Relaxed surfaces of CoP (Pnma)

Miller indices refer to the conventional cell with roughly a = 5.0 Å, b = 3.3 Å, c = 5.5 Å. A slab's termination, or an adsorbate's site, needn't be the most stable one. Unless it was free, the lattice is the bulk crystal's, which may come from another functional.

A (011) slab (16 Co and 16 P atoms, net moment 1.3 μB), relaxed in r2SCAN:
32
Lattice="5.004 0 0 0 6.4327 0 0 0 24.3097" pbc="T T F"
P 3.416 0.737 7.076
P 4.09 3.953 7.076
Co 4.974 2.058 7.996
Co 2.532 5.274 7.996
Co 2.565 2.617 8.161
Co 4.941 5.833 8.161
P 1.579 0.725 8.742
P 0.923 3.941 8.742
P 3.995 2.383 9.859
P 3.511 5.599 9.859
Co 4.996 0.547 10.666
Co 2.51 3.763 10.666
Co 2.489 1.01 10.872
Co 0.013 4.226 10.872
P 0.963 2.359 11.663
P 1.539 5.575 11.663
P 4.041 0.771 12.647
P 3.465 3.988 12.647
Co 2.515 2.12 13.438
Co 4.991 5.337 13.438
Co 0.008 2.583 13.643
Co 2.494 5.8 13.643
P 1.009 0.748 14.45
P 1.493 3.964 14.45
P 3.425 2.406 15.568
P 4.081 5.622 15.568
Co 2.439 0.514 16.148
Co 0.063 3.73 16.148
Co 0.03 1.073 16.314
Co 2.472 4.289 16.314
P 1.588 2.393 17.234
P 0.914 5.61 17.234

A (101) slab (12 Co and 12 P atoms, net moment 1.7 μB), relaxed in r2SCAN:
24
Lattice="3.2591 0 0 0 7.4698 0 0 0 24.3387" pbc="T T F"
P 0.815 6.808 7.077
P 0.815 2.403 7.468
Co 2.444 0.816 7.798
Co 0.815 4.596 7.847
P 2.444 5.09 9.182
Co 2.444 2.887 9.258
Co 0.815 6.675 9.285
P 2.444 0.716 9.912
P 0.815 2.666 10.724
P 0.815 5.724 11.32
Co 2.444 4.186 11.442
Co 0.815 0.456 11.455
Co 0.815 2.518 12.897
Co 2.444 6.248 12.883
P 2.444 0.98 13.019
P 2.444 4.038 13.615
P 0.815 5.989 14.427
Co 2.444 0.029 15.053
Co 0.815 3.818 15.081
P 0.815 1.615 15.157
Co 2.444 2.109 16.492
Co 0.815 5.888 16.541
P 2.444 4.301 16.871
P 2.444 7.366 17.262

A (210) slab (24 Co and 24 P atoms, net moment 2.7 μB), relaxed in r2SCAN:
48
Lattice="5.546 0 0 0 8.2174 0 0 0 25.3933" pbc="T T F"
P 3.42 0.512 7.08
P 4.899 4.621 7.08
Co 4.472 2.47 7.454
Co 3.847 6.579 7.454
P 0.561 1.483 8.361
Co 0.971 3.749 8.353
P 2.212 5.592 8.361
Co 1.802 7.858 8.353
P 3.088 3.195 8.859
P 5.231 7.304 8.859
Co 3.967 0.868 9.333
Co 4.352 4.977 9.333
Co 1.675 2.196 10.274
Co 1.098 6.305 10.274
P 0.428 4.073 10.431
P 2.345 8.182 10.431
P 5.141 1.614 10.969
P 3.178 5.723 10.969
Co 3.898 3.444 11.248
Co 4.422 7.553 11.248
Co 1.118 0.65 12.203
Co 1.655 4.758 12.203
P 2.318 2.531 12.429
P 0.455 6.639 12.429
P 3.228 0.054 12.964
P 5.091 4.163 12.964
Co 4.428 1.935 13.19
Co 3.891 6.044 13.19
Co 1.125 3.25 14.145
Co 1.649 7.358 14.145
P 0.405 0.971 14.424
P 2.368 5.08 14.424
P 3.201 2.621 14.962
P 5.118 6.729 14.962
Co 3.871 0.389 15.119
Co 4.448 4.498 15.119
Co 1.579 1.717 16.06
Co 1.194 5.825 16.06
P 0.315 3.499 16.535
P 2.458 7.607 16.535
P 4.985 1.102 17.032
Co 3.744 2.945 17.04
P 3.334 5.211 17.032
Co 4.575 7.054 17.04
Co 1.074 0.115 17.939
Co 1.699 4.223 17.939
P 2.126 2.073 18.313
P 0.647 6.182 18.313

A (001) slab (16 Co and 16 P atoms), relaxed in r2SCAN:
32
Lattice="5.004 0 0 0 6.5181 0 0 0 24.2135" pbc="T T F"
P 0.988 2.454 6.947
P 1.556 5.708 7.062
Co 2.541 1.077 7.865
Co 2.544 3.828 7.881
Co 0.145 0.541 8.181
Co 0.148 4.355 8.188
P 4.131 2.448 8.436
P 3.496 5.712 8.743
P 1.58 0.851 9.786
P 1.586 4.032 9.804
Co 0.003 2.438 10.468
Co 0.034 5.703 10.474
Co 2.519 5.719 10.939
Co 2.458 2.419 11.054
P 4.029 0.827 11.628
P 4.012 4.056 11.575
P 0.975 5.691 12.55
P 0.992 2.462 12.603
Co 2.546 4.098 13.124
Co 2.486 0.799 13.239
Co 4.97 0.814 13.704
Co 5.001 4.08 13.71
P 3.418 2.486 14.374
P 3.424 5.666 14.392
P 1.508 0.805 15.435
P 0.873 4.07 15.742
Co 4.857 2.162 15.99
Co 4.859 5.976 15.997
Co 2.46 2.689 16.297
Co 2.463 5.44 16.313
P 3.449 0.809 17.116
P 4.016 4.063 17.231
